Relaxed structures from a DFT study of O on N's site next to a vacancy of Al in AlN (P63mc)

They can include metastable forms and reference structures, such as a clean host or a free molecule. Learned potentials proposed many of the starting structures, and made any amorphous part.

A periodic cell (Al149N149O, net moment 2 μB), relaxed in r2SCAN:
299
Lattice="15.5355 0 0 -7.7677 13.4541 0 0 0 14.9367" pbc="T T T"
Al 0 1.797 0
Al 3.107 1.796 0
Al 6.214 1.794 0
Al 9.32 1.796 0
Al 12.427 1.797 0
Al -1.554 4.486 0.002
Al 1.555 4.487 0.002
Al 10.872 4.487 0.002
Al -3.109 7.176 0.001
Al 0 7.176 0.001
Al 6.214 7.182 0.003
Al -4.661 9.868 0
Al -1.554 9.866 0
Al 1.553 9.868 0
Al -6.214 12.56 -0.001
Al -3.108 12.558 0
Al -0.001 12.558 0
Al 3.105 12.56 -0.001
Al 6.214 12.561 0.001
N 0.001 1.798 1.901
N 3.109 1.797 1.9
N 6.214 1.792 1.9
N 9.318 1.797 1.9
N 12.426 1.798 1.901
N -1.554 4.487 1.902
N 1.557 4.488 1.903
N 4.666 4.485 1.889
N 7.761 4.485 1.889
N 10.87 4.488 1.903
N -3.11 7.177 1.901
N 0.001 7.177 1.901
N 3.109 7.18 1.89
N 6.214 7.2 1.92
N 9.318 7.18 1.89
N -4.662 9.868 1.901
N -1.554 9.866 1.901
N 1.554 9.868 1.901
N 4.659 9.872 1.902
N 7.768 9.872 1.902
N -6.213 12.562 1.898
N -3.108 12.557 1.9
N -0.001 12.557 1.9
N 3.104 12.562 1.898
N 6.214 12.563 1.901
Al 1.555 0.902 2.489
Al 4.66 0.897 2.489
Al 7.767 0.897 2.489
Al 10.872 0.902 2.489
Al 13.981 0.905 2.489
Al 0.002 3.593 2.491
Al 3.114 3.592 2.492
Al 6.214 3.587 2.489
Al 9.313 3.592 2.492
Al 12.425 3.593 2.491
Al -1.554 6.281 2.489
Al 1.56 6.283 2.491
Al 4.67 6.283 2.482
Al 7.757 6.283 2.482
Al 10.867 6.283 2.491
Al -3.109 8.97 2.489
Al 0 8.97 2.489
Al 3.107 8.968 2.481
Al 6.214 8.988 2.482
Al 9.32 8.968 2.481
Al -4.662 11.662 2.488
Al -1.554 11.66 2.489
Al 1.553 11.662 2.488
Al 4.658 11.671 2.489
Al 7.769 11.671 2.489
N 4.498 6.173 4.342
N 7.929 6.173 4.342
O 6.214 9.24 4.293
N 1.552 0.9 4.389
N 4.659 0.89 4.391
N 7.768 0.89 4.391
N 10.875 0.9 4.389
N 13.981 0.908 4.389
N 0.002 3.594 4.391
N 3.105 3.574 4.392
N 6.214 3.568 4.391
N 9.322 3.574 4.392
N 12.425 3.594 4.391
N -1.554 6.282 4.389
N 1.548 6.287 4.392
N 10.879 6.287 4.392
N -3.113 8.972 4.39
N 0.004 8.972 4.39
N 3.129 8.976 4.384
N 9.299 8.976 4.384
N -4.663 11.661 4.389
N -1.554 11.658 4.389
N 1.555 11.661 4.389
N 4.654 11.681 4.388
N 7.773 11.681 4.388
Al 0.001 1.801 4.979
Al 3.106 1.787 4.982
Al 6.214 1.78 4.982
Al 9.321 1.787 4.982
Al 12.426 1.801 4.979
Al -1.554 4.488 4.979
Al 1.56 4.489 4.979
Al 4.673 4.452 5.004
Al 7.754 4.452 5.004
Al 10.867 4.489 4.979
Al -3.105 7.179 4.982
Al -0.003 7.179 4.982
Al 3.1 7.195 5.004
Al 9.327 7.195 5.004
Al -4.668 9.87 4.977
Al -1.554 9.866 4.979
Al 1.559 9.87 4.977
Al 4.657 9.892 4.97
Al 7.77 9.892 4.97
Al -6.211 12.566 4.98
Al -3.108 12.553 4.98
Al -0.001 12.553 4.98
Al 3.103 12.566 4.98
Al 6.214 12.571 4.975
N 0 1.795 6.879
N 3.105 1.786 6.882
N 6.214 1.785 6.883
N 9.322 1.786 6.882
N 12.427 1.795 6.879
N -1.554 4.486 6.88
N 1.554 4.485 6.881
N 4.658 4.464 6.892
N 7.769 4.464 6.892
N 10.873 4.485 6.881
N -3.106 7.176 6.881
N -0.002 7.176 6.881
N 3.099 7.178 6.889
N 9.328 7.178 6.889
N -4.668 9.865 6.877
N -1.554 9.864 6.879
N 1.559 9.865 6.877
N 4.672 9.865 6.855
N 7.755 9.865 6.855
N -6.216 12.556 6.879
N -3.109 12.552 6.88
N 0 12.552 6.88
N 3.107 12.556 6.879
N 6.214 12.561 6.876
N 6.214 7.16 7.058
Al 1.551 0.895 7.471
Al 4.659 0.892 7.471
Al 7.768 0.892 7.471
Al 10.876 0.895 7.471
Al 13.981 0.9 7.468
Al -0.001 3.589 7.468
Al 3.102 3.579 7.474
Al 6.214 3.579 7.482
Al 9.325 3.579 7.474
Al 12.428 3.589 7.468
Al -1.554 6.279 7.471
Al 1.549 6.278 7.473
Al 4.652 6.263 7.456
Al 7.775 6.263 7.456
Al 10.878 6.278 7.473
Al -3.11 8.969 7.468
Al 0.002 8.969 7.468
Al 3.115 8.968 7.468
Al 6.214 8.965 7.462
Al 9.312 8.968 7.468
Al -4.663 11.658 7.469
Al -1.554 11.658 7.469
Al 1.554 11.658 7.469
Al 4.663 11.661 7.463
Al 7.764 11.661 7.463
N 1.551 0.895 9.37
N 4.659 0.893 9.371
N 7.768 0.893 9.371
N 10.876 0.895 9.37
N 13.981 0.896 9.368
N -0.002 3.587 9.369
N 3.102 3.582 9.373
N 6.214 3.582 9.379
N 9.325 3.582 9.373
N 12.429 3.587 9.369
N -1.554 6.279 9.37
N 1.549 6.278 9.372
N 4.647 6.268 9.375
N 7.78 6.268 9.375
N 10.878 6.278 9.372
N -3.109 8.97 9.368
N 0 8.97 9.368
N 3.11 8.972 9.367
N 6.214 8.979 9.372
N 9.317 8.972 9.367
N -4.662 11.659 9.369
N -1.554 11.659 9.369
N 1.554 11.659 9.369
N 4.66 11.658 9.363
N 7.767 11.658 9.363
Al 6.214 7.169 9.928
Al -0.001 1.794 9.959
Al 3.105 1.79 9.96
Al 6.214 1.788 9.961
Al 9.322 1.79 9.96
Al 12.428 1.794 9.959
Al -1.554 4.485 9.959
Al 1.552 4.484 9.96
Al 4.657 4.479 9.961
Al 7.77 4.479 9.961
Al 10.875 4.484 9.96
Al -3.107 7.176 9.96
Al -0.002 7.176 9.96
Al 3.105 7.174 9.958
Al 9.322 7.174 9.958
Al -4.663 9.866 9.957
Al -1.554 9.865 9.958
Al 1.554 9.866 9.957
Al 4.661 9.868 9.962
Al 7.766 9.868 9.962
Al -6.216 12.556 9.957
Al -3.108 12.555 9.959
Al 0 12.555 9.959
Al 3.108 12.556 9.957
Al 6.214 12.556 9.955
N 6.214 7.177 11.844
N -0.001 1.795 11.859
N 3.106 1.792 11.86
N 6.214 1.79 11.86
N 9.321 1.792 11.86
N 12.428 1.795 11.859
N -1.554 4.485 11.859
N 1.552 4.485 11.859
N 4.659 4.483 11.861
N 7.768 4.483 11.861
N 10.875 4.485 11.859
N -3.107 7.176 11.859
N -0.001 7.176 11.859
N 3.105 7.177 11.859
N 9.322 7.177 11.859
N -4.661 9.866 11.857
N -1.554 9.866 11.858
N 1.553 9.866 11.857
N 4.66 9.868 11.86
N 7.767 9.868 11.86
N -6.216 12.557 11.858
N -3.108 12.555 11.859
N 0 12.555 11.859
N 3.107 12.557 11.858
N 6.214 12.558 11.857
Al 1.552 0.897 12.448
Al 4.66 0.895 12.449
Al 7.767 0.895 12.449
Al 10.875 0.897 12.448
Al 13.981 0.898 12.447
Al -0.001 3.589 12.449
Al 3.105 3.587 12.448
Al 6.214 3.585 12.445
Al 9.322 3.587 12.448
Al 12.428 3.589 12.449
Al -1.554 6.279 12.449
Al 1.553 6.279 12.447
Al 4.663 6.28 12.441
Al 7.764 6.28 12.441
Al 10.874 6.279 12.447
Al -3.108 8.97 12.448
Al -0.001 8.97 12.448
Al 3.106 8.97 12.447
Al 6.214 8.966 12.442
Al 9.321 8.97 12.447
Al -4.662 11.66 12.447
Al -1.554 11.659 12.448
Al 1.553 11.66 12.447
Al 4.661 11.662 12.448
Al 7.766 11.662 12.448
N 1.553 0.899 14.348
N 4.66 0.896 14.348
N 7.767 0.896 14.348
N 10.874 0.899 14.348
N 13.981 0.9 14.348
N 0 3.59 14.349
N 3.106 3.589 14.346
N 6.214 3.585 14.342
N 9.321 3.589 14.346
N 12.427 3.59 14.349
N -1.554 6.28 14.349
N 1.553 6.279 14.346
N 4.664 6.282 14.346
N 7.763 6.282 14.346
N 10.874 6.279 14.346
N -3.108 8.97 14.348
N 0 8.97 14.348
N 3.107 8.973 14.347
N 6.214 8.973 14.347
N 9.32 8.973 14.347
N -4.662 11.661 14.347
N -1.554 11.66 14.348
N 1.553 11.661 14.347
N 4.66 11.663 14.349
N 7.767 11.663 14.349
Al 4.662 4.485 14.93
Al 7.765 4.485 14.93
Al 3.107 7.176 14.931
Al 9.32 7.176 14.931
Al 4.659 9.87 14.934
Al 7.768 9.87 14.934

A periodic cell (Al149N149O, charge -1, net moment 1 μB), relaxed in r2SCAN:
299
Lattice="15.5355 0 0 -7.7677 13.4541 0 0 0 14.9367" pbc="T T T"
Al 0.002 1.795 0.004
Al 9.316 1.797 0.004
Al 12.426 1.795 0.004
Al -1.553 4.484 0.003
Al 10.87 4.483 0.003
Al -3.108 7.174 0.003
Al 0 7.176 0.003
Al 9.319 7.174 0.001
Al -4.661 9.866 0.002
Al -1.554 9.867 0.002
Al 1.553 9.869 0.002
Al 4.661 9.869 0.004
Al 7.768 9.867 0.002
Al -6.213 12.559 0.003
Al -3.106 12.559 0.001
Al -0.002 12.562 0.002
Al 3.105 12.561 0.003
Al 6.214 12.559 0.003
N 0.005 1.796 1.905
N 3.114 1.79 1.88
N 6.207 1.787 1.874
N 9.317 1.797 1.903
N 12.429 1.795 1.903
N -1.551 4.485 1.902
N 1.556 4.488 1.883
N 4.665 4.503 1.904
N 7.77 4.492 1.875
N 10.874 4.485 1.9
N -3.106 7.174 1.903
N 0.002 7.176 1.904
N 3.109 7.178 1.899
N 6.215 7.179 1.897
N 9.321 7.177 1.9
N -4.661 9.865 1.902
N -1.553 9.864 1.901
N 1.553 9.869 1.901
N 4.661 9.871 1.904
N 7.769 9.869 1.901
N -6.212 12.558 1.902
N -3.107 12.552 1.899
N -0.001 12.558 1.899
N 3.106 12.561 1.902
N 6.216 12.561 1.903
Al 1.566 0.903 2.493
Al 4.667 0.901 2.488
Al 7.755 0.906 2.501
Al 10.869 0.903 2.494
Al 13.985 0.902 2.494
Al 0.01 3.592 2.492
Al 3.127 3.591 2.466
Al 6.216 3.584 2.537
Al 9.307 3.594 2.501
Al 12.427 3.59 2.492
Al -1.552 6.278 2.492
Al 1.559 6.274 2.481
Al 4.665 6.284 2.482
Al 7.765 6.269 2.483
Al 10.872 6.276 2.491
Al -3.107 8.969 2.491
Al 0.001 8.971 2.491
Al 3.107 8.974 2.492
Al 6.216 8.972 2.493
Al 9.321 8.968 2.492
Al -4.658 11.661 2.493
Al -1.552 11.662 2.492
Al 1.55 11.665 2.493
Al 4.66 11.666 2.493
Al 7.77 11.663 2.492
N 2.92 3.473 4.321
N 6.347 3.499 4.335
O 4.655 6.558 4.285
N 1.556 0.885 4.393
N 4.665 0.877 4.387
N 7.776 0.866 4.395
N 10.876 0.901 4.393
N 13.986 0.902 4.394
N -0.003 3.596 4.393
N 9.345 3.598 4.395
N 12.435 3.592 4.392
N -1.547 6.281 4.393
N 1.577 6.284 4.385
N 7.749 6.281 4.381
N 10.874 6.282 4.392
N -3.106 8.966 4.391
N 0.002 8.968 4.391
N 3.101 8.987 4.391
N 6.22 8.983 4.392
N 9.321 8.967 4.391
N -1.552 11.649 4.391
N -4.659 11.653 4.393
N 1.556 11.658 4.391
N 4.662 11.669 4.391
N 7.768 11.662 4.392
Al 0.011 1.798 4.982
Al 3.133 1.763 5.008
Al 6.214 1.82 4.975
Al 9.307 1.802 4.974
Al 12.428 1.797 4.98
Al -1.555 4.487 4.985
Al 1.546 4.506 5.014
Al 7.729 4.464 4.975
Al 10.876 4.486 4.983
Al -3.108 7.175 4.981
Al 0.009 7.177 4.981
Al 3.108 7.197 4.979
Al 6.216 7.183 4.975
Al 9.309 7.168 4.977
Al -4.661 9.861 4.981
Al -1.553 9.862 4.982
Al 1.552 9.873 4.983
Al 4.662 9.875 4.978
Al 7.77 9.869 4.981
Al -6.211 12.552 4.983
Al -3.101 12.552 4.982
Al 0.001 12.552 4.983
Al 3.104 12.563 4.98
Al 6.217 12.563 4.981
N 0 1.794 6.883
N 3.103 1.78 6.894
N 6.213 1.779 6.884
N 9.32 1.793 6.879
N 12.429 1.795 6.881
N -1.556 4.485 6.884
N 1.54 4.488 6.895
N 7.77 4.486 6.881
N 10.878 4.486 6.884
N -3.107 7.174 6.881
N 0.006 7.174 6.881
N 3.115 7.181 6.862
N 6.197 7.175 6.859
N 9.314 7.174 6.878
N -4.662 9.862 6.882
N -1.554 9.861 6.882
N 1.553 9.866 6.883
N 4.66 9.872 6.879
N 7.766 9.865 6.881
N -3.108 12.55 6.884
N 0.001 12.548 6.885
N -6.216 12.551 6.883
N 3.107 12.558 6.881
N 6.214 12.558 6.881
N 4.636 4.487 7.115
Al 6.182 3.597 7.432
Al 1.554 0.894 7.475
Al 4.666 0.9 7.474
Al 7.762 0.899 7.463
Al 10.87 0.9 7.466
Al 13.982 0.899 7.47
Al -0.002 3.588 7.477
Al 3.119 3.592 7.474
Al 9.311 3.591 7.462
Al 12.425 3.589 7.471
Al 4.655 6.25 7.478
Al -1.551 6.278 7.47
Al 1.566 6.277 7.474
Al 7.752 6.268 7.459
Al 10.869 6.277 7.467
Al -3.108 8.967 7.47
Al 0.002 8.968 7.471
Al 3.11 8.969 7.467
Al 6.209 8.964 7.464
Al 9.318 8.965 7.468
Al -4.66 11.658 7.47
Al -1.553 11.658 7.47
Al 1.553 11.66 7.472
Al 4.66 11.663 7.47
Al 7.766 11.658 7.471
N 1.545 0.887 9.375
N 4.658 0.891 9.376
N 7.772 0.888 9.368
N 10.876 0.896 9.368
N 13.979 0.896 9.371
N -0.011 3.587 9.376
N 3.067 3.564 9.399
N 6.24 3.57 9.377
N 9.327 3.588 9.367
N 12.427 3.588 9.372
N -1.554 6.279 9.371
N 1.555 6.282 9.374
N 4.658 6.319 9.395
N 7.762 6.283 9.365
N 10.874 6.28 9.369
N -3.108 8.968 9.371
N -0.001 8.969 9.371
N 3.103 8.975 9.368
N 6.215 8.974 9.366
N 9.32 8.969 9.369
N -4.663 11.656 9.371
N -1.554 11.656 9.371
N 1.555 11.659 9.372
N 4.66 11.661 9.371
N 7.765 11.659 9.371
Al 4.658 4.481 9.867
Al 7.765 4.48 9.949
Al -0.002 1.793 9.96
Al 3.1 1.788 9.964
Al 6.218 1.794 9.952
Al 9.318 1.795 9.952
Al 12.426 1.794 9.959
Al -1.558 4.485 9.961
Al 1.548 4.481 9.965
Al 10.872 4.484 9.956
Al -3.109 7.175 9.959
Al 0.001 7.175 9.959
Al 3.108 7.182 9.969
Al 6.212 7.181 9.964
Al 9.316 7.173 9.954
Al -4.662 9.864 9.959
Al -1.554 9.865 9.96
Al 1.553 9.868 9.959
Al 4.66 9.866 9.957
Al 7.766 9.865 9.957
Al -6.216 12.553 9.96
Al -3.108 12.555 9.958
Al 0 12.557 9.957
Al 3.106 12.559 9.959
Al 6.213 12.558 9.96
N 4.659 4.486 11.82
N -0.003 1.793 11.861
N 3.104 1.785 11.865
N 6.214 1.787 11.855
N 9.322 1.794 11.854
N 12.427 1.794 11.86
N -1.557 4.486 11.862
N 1.545 4.489 11.867
N 7.772 4.489 11.854
N 10.875 4.486 11.857
N -3.108 7.175 11.86
N -0.003 7.177 11.86
N 3.101 7.182 11.867
N 6.219 7.182 11.864
N 9.322 7.177 11.856
N -4.661 9.864 11.86
N -1.554 9.864 11.86
N 1.553 9.867 11.861
N 4.66 9.868 11.859
N 7.767 9.867 11.859
N -6.216 12.554 11.861
N -3.108 12.55 11.857
N 0 12.555 11.858
N 3.107 12.558 11.86
N 6.213 12.558 11.861
Al 1.552 0.896 12.449
Al 4.662 0.894 12.441
Al 7.767 0.898 12.444
Al 10.872 0.899 12.449
Al -0.002 3.588 12.449
Al 3.116 3.592 12.425
Al 6.206 3.592 12.42
Al 9.318 3.588 12.443
Al 12.426 3.589 12.449
Al -1.555 6.279 12.45
Al 1.551 6.281 12.45
Al 4.661 6.27 12.427
Al 7.768 6.278 12.444
Al 10.873 6.278 12.447
Al -3.108 8.969 12.449
Al 0 8.97 12.449
Al 9.32 8.968 12.447
Al -4.661 11.659 12.449
Al -1.554 11.66 12.448
Al 1.552 11.662 12.449
Al 4.659 11.661 12.449
Al 7.767 11.66 12.45
Al 13.981 0.898 12.451
Al 3.107 8.971 12.452
Al 6.214 8.97 12.45
N 1.55 0.896 14.347
N 4.661 0.891 14.336
N 7.77 0.897 14.341
N 10.874 0.899 14.349
N -0.002 3.587 14.348
N 3.112 3.59 14.336
N 6.211 3.59 14.327
N 9.322 3.587 14.34
N 12.428 3.589 14.35
N 1.552 6.283 14.348
N 4.661 6.28 14.337
N 7.769 6.283 14.341
N 10.874 6.279 14.347
N -3.107 8.969 14.349
N 0 8.97 14.35
N 9.321 8.97 14.348
N -4.661 11.659 14.348
N -1.553 11.659 14.347
N 1.553 11.662 14.348
N 7.767 11.661 14.35
N 13.981 0.899 14.351
N -1.554 6.279 14.35
N 3.107 8.973 14.352
N 6.214 8.973 14.351
N 4.66 11.663 14.35
Al 3.112 1.794 14.923
Al 6.212 1.797 14.928
Al 1.557 4.484 14.925
Al 4.667 4.487 14.935
Al 7.763 4.483 14.929
Al 3.11 7.175 14.932
Al 6.214 7.174 14.931

A periodic cell (Al149N149O, charge -2), relaxed in r2SCAN:
299
Lattice="15.5355 0 0 -7.7677 13.4541 0 0 0 14.9367" pbc="T T T"
Al 0.004 1.797 0.008
Al 9.314 1.797 0.008
Al 12.427 1.796 0.007
Al -1.55 4.482 0.005
Al 4.659 4.48 0.005
Al 10.869 4.482 0.005
Al -3.108 7.174 0.004
Al 0.001 7.173 0.004
Al 9.317 7.173 0.004
Al -4.662 9.868 0.004
Al -1.554 9.868 0.004
Al 1.552 9.867 0.005
Al 4.659 9.867 0.007
Al 7.766 9.867 0.005
Al -6.213 12.563 0.006
Al -3.108 12.564 0.003
Al -0.004 12.563 0.006
Al 3.104 12.56 0.006
Al 6.214 12.56 0.006
N 0.003 1.796 1.905
N 3.112 1.788 1.873
N 6.206 1.788 1.873
N 9.316 1.796 1.905
N 12.427 1.795 1.905
N -1.554 4.485 1.9
N 1.548 4.493 1.873
N 4.659 4.495 1.9
N 7.77 4.493 1.873
N 10.873 4.485 1.9
N -3.108 7.175 1.903
N -0.002 7.178 1.902
N 3.108 7.175 1.898
N 6.21 7.175 1.898
N 9.32 7.178 1.902
N -4.662 9.866 1.903
N -1.555 9.866 1.903
N 1.552 9.867 1.903
N 4.659 9.869 1.906
N 7.767 9.867 1.903
N -6.215 12.558 1.901
N -3.108 12.553 1.899
N -0.002 12.558 1.901
N 3.105 12.559 1.905
N 6.213 12.559 1.905
Al 1.57 0.91 2.507
Al 4.659 0.91 2.492
Al 7.748 0.91 2.507
Al 10.867 0.903 2.498
Al 13.987 0.903 2.498
Al 0.016 3.595 2.505
Al 9.302 3.595 2.505
Al 12.427 3.591 2.496
Al -1.552 6.275 2.493
Al 1.557 6.265 2.484
Al 4.659 6.265 2.486
Al 7.762 6.265 2.484
Al 10.871 6.275 2.493
Al -3.108 8.969 2.493
Al -0.001 8.968 2.494
Al 3.105 8.966 2.495
Al 6.213 8.966 2.495
Al 9.319 8.968 2.494
Al -4.661 11.665 2.495
Al -1.556 11.665 2.495
Al 1.548 11.664 2.496
Al 4.659 11.664 2.496
Al 7.77 11.664 2.496
Al 3.112 3.587 2.553
Al 6.207 3.587 2.553
N 2.941 3.501 4.339
N 6.377 3.501 4.339
O 4.659 6.564 4.285
N 1.542 0.862 4.398
N 4.659 0.883 4.386
N 7.777 0.862 4.398
N 10.874 0.898 4.395
N 13.98 0.898 4.395
N -0.04 3.598 4.397
N 9.358 3.598 4.397
N 12.427 3.592 4.394
N -1.555 6.284 4.394
N 1.565 6.283 4.383
N 7.754 6.283 4.383
N 10.874 6.284 4.394
N -3.108 8.968 4.393
N -0.002 8.967 4.394
N 3.099 8.98 4.393
N 6.22 8.98 4.393
N 9.321 8.967 4.394
N -4.661 11.65 4.394
N -1.556 11.65 4.394
N 1.555 11.653 4.394
N 4.659 11.664 4.394
N 7.764 11.653 4.394
Al 0.016 1.803 4.973
Al 3.114 1.834 4.971
Al 6.205 1.834 4.971
Al 9.303 1.803 4.973
Al 12.427 1.798 4.98
Al -1.56 4.486 4.986
Al 1.579 4.458 4.975
Al 7.739 4.458 4.975
Al 10.879 4.486 4.986
Al -3.108 7.176 4.982
Al 0.01 7.168 4.979
Al 3.102 7.177 4.976
Al 6.216 7.177 4.976
Al 9.309 7.168 4.979
Al -4.662 9.864 4.982
Al -1.555 9.864 4.982
Al 1.551 9.867 4.983
Al 4.659 9.868 4.979
Al 7.768 9.867 4.983
Al -6.215 12.552 4.984
Al -3.108 12.567 4.98
Al -0.002 12.552 4.984
Al 3.102 12.561 4.981
Al 6.216 12.561 4.981
N -0.003 1.793 6.881
N 3.102 1.778 6.885
N 6.216 1.778 6.885
N 9.322 1.793 6.881
N 12.427 1.795 6.883
N -1.562 4.488 6.888
N 1.536 4.489 6.885
N 7.783 4.489 6.885
N 10.88 4.488 6.888
N -3.108 7.176 6.884
N 0.003 7.175 6.881
N 3.116 7.178 6.861
N 6.202 7.178 6.861
N 9.316 7.175 6.881
N -4.662 9.862 6.884
N -1.555 9.862 6.884
N 1.553 9.865 6.884
N 4.659 9.87 6.881
N 7.766 9.865 6.884
N -6.218 12.546 6.886
N -3.108 12.549 6.884
N 0.001 12.546 6.886
N 3.106 12.556 6.883
N 6.213 12.556 6.883
N 4.659 4.495 7.222
Al 3.122 3.594 7.441
Al 6.197 3.594 7.441
Al 1.559 0.898 7.461
Al 4.659 0.907 7.461
Al 7.76 0.898 7.461
Al 10.87 0.9 7.466
Al 13.984 0.9 7.466
Al 0.003 3.591 7.465
Al 9.316 3.591 7.465
Al 12.427 3.589 7.473
Al -1.551 6.278 7.469
Al 1.566 6.267 7.462
Al 4.659 6.259 7.49
Al 7.752 6.267 7.462
Al 10.87 6.278 7.469
Al -3.108 8.968 7.471
Al 0.001 8.966 7.469
Al 3.109 8.964 7.465
Al 6.21 8.964 7.465
Al 9.318 8.966 7.469
Al -4.661 11.66 7.469
Al -1.556 11.66 7.469
Al 1.552 11.658 7.472
Al 4.659 11.661 7.47
Al 7.766 11.658 7.472
N 1.542 0.883 9.368
N 4.659 0.89 9.371
N 7.776 0.883 9.368
N 10.876 0.895 9.37
N 13.978 0.895 9.37
N -0.016 3.587 9.37
N 3.054 3.557 9.388
N 6.265 3.557 9.388
N 9.334 3.587 9.37
N 12.427 3.587 9.374
N -1.556 6.281 9.372
N 1.555 6.284 9.369
N 4.659 6.344 9.406
N 7.764 6.284 9.369
N 10.874 6.281 9.372
N -3.108 8.969 9.373
N -0.002 8.97 9.372
N 3.101 8.978 9.368
N 6.218 8.978 9.368
N 9.321 8.97 9.372
N -4.663 11.655 9.371
N -1.554 11.655 9.371
N 1.555 11.658 9.373
N 4.659 11.661 9.372
N 7.764 11.658 9.373
Al 4.659 4.48 9.79
Al 0 1.794 9.953
Al 3.099 1.789 9.952
Al 6.22 1.789 9.952
Al 9.318 1.794 9.953
Al 12.427 1.793 9.959
Al -1.556 4.484 9.958
Al 1.548 4.479 9.954
Al 7.771 4.479 9.954
Al 10.875 4.484 9.958
Al -3.108 7.175 9.96
Al 0.003 7.173 9.956
Al 3.105 7.185 9.97
Al 6.214 7.185 9.97
Al 9.316 7.174 9.956
Al -4.662 9.866 9.96
Al -1.555 9.866 9.96
Al 1.552 9.867 9.959
Al 4.659 9.864 9.957
Al 7.766 9.867 9.959
Al -6.217 12.555 9.957
Al -3.108 12.559 9.954
Al 0 12.555 9.957
Al 3.106 12.558 9.959
Al 6.213 12.558 9.959
N 4.659 4.486 11.79
N -0.003 1.792 11.855
N 3.104 1.782 11.855
N 6.215 1.782 11.855
N 9.322 1.793 11.855
N 12.427 1.793 11.861
N -1.558 4.486 11.86
N 1.542 4.491 11.858
N 7.776 4.491 11.858
N 10.876 4.486 11.86
N -3.108 7.176 11.861
N -0.005 7.178 11.858
N 3.097 7.184 11.868
N 6.221 7.184 11.868
N 9.323 7.178 11.858
N -4.662 9.865 11.861
N -1.555 9.865 11.861
N 1.552 9.868 11.862
N 4.659 9.868 11.861
N 7.767 9.868 11.862
N -3.108 12.549 11.855
N -6.217 12.553 11.859
N 0 12.553 11.859
N 3.106 12.557 11.861
N 6.212 12.557 11.861
Al 1.554 0.898 12.446
Al 4.659 0.896 12.439
Al 7.765 0.898 12.446
Al 0 3.588 12.446
Al 3.12 3.594 12.407
Al 6.198 3.594 12.407
Al 9.318 3.588 12.446
Al -1.554 6.278 12.449
Al 1.551 6.278 12.447
Al 4.659 6.26 12.415
Al 7.768 6.278 12.447
Al 10.873 6.278 12.449
Al -0.001 8.968 12.45
Al 9.32 8.968 12.45
Al -4.662 11.661 12.448
Al -1.555 11.661 12.448
Al 10.871 0.899 12.451
Al 13.983 0.899 12.451
Al 12.427 3.588 12.45
Al -3.108 8.969 12.45
Al 3.106 8.969 12.454
Al 6.213 8.969 12.454
Al 1.551 11.661 12.451
Al 4.659 11.661 12.451
Al 7.767 11.661 12.451
N 1.549 0.896 14.342
N 4.659 0.891 14.332
N 7.77 0.896 14.342
N -0.003 3.586 14.342
N 3.11 3.59 14.317
N 6.208 3.59 14.317
N 9.322 3.586 14.342
N 12.427 3.588 14.349
N -1.555 6.279 14.348
N 1.55 6.283 14.343
N 4.659 6.276 14.329
N 7.768 6.283 14.343
N 10.874 6.279 14.348
N -0.002 8.97 14.349
N 9.32 8.97 14.35
N -4.662 11.659 14.348
N -1.554 11.659 14.348
N 10.873 0.898 14.351
N 13.981 0.898 14.351
N -3.108 8.969 14.35
N 3.106 8.972 14.353
N 6.212 8.972 14.353
N 1.552 11.661 14.35
N 4.659 11.662 14.352
N 7.766 11.661 14.35
Al 3.111 1.801 14.929
Al 6.208 1.801 14.929
Al 1.561 4.481 14.929
Al 7.757 4.481 14.929
Al 3.11 7.168 14.932
Al 6.208 7.168 14.932
